Relaxed point defects in OsVB4 (Pmma)

Each is one defect in a periodic cell, named by the atoms that it adds and removes. Nearby atoms may have rearranged, and its site needn't be the most stable one. Unless it was free, the lattice is the bulk crystal's, which may come from another functional.

One interstitial H atom (B16HOs4V4), relaxed in r2SCAN with the lattice free:
25
Lattice="0 -5.7415 0 -0.0014 2.8708 -4.9972 7.3842 -2.8708 0.0021" pbc="T T T"
H 5.185 -2.85 -4.978
B 3.314 -4.29 -4.161
B 0.249 -1.413 -4.163
B 3.314 -1.41 -4.161
B 0.249 1.454 -4.163
V 5.478 -4.319 -4.139
V 5.478 -1.382 -4.139
B 6.978 -5.721 -3.334
Os 1.785 -2.85 -3.344
B 3.975 -2.85 -3.319
B 6.974 -2.85 -3.32
Os 1.781 0.021 -3.342
B 3.977 0.021 -3.333
B 3.266 -5.721 -1.668
Os 5.475 -5.721 -1.684
B 0.3 -2.85 -1.664
B 3.264 -2.85 -1.668
Os 5.473 -2.85 -1.657
B 0.295 0.021 -1.666
B 7.025 -7.171 -0.843
V 1.782 -4.285 -0.83
B 3.918 -4.26 -0.848
B 7.025 -4.271 -0.843
V 1.782 -1.416 -0.83
B 3.918 -1.44 -0.848
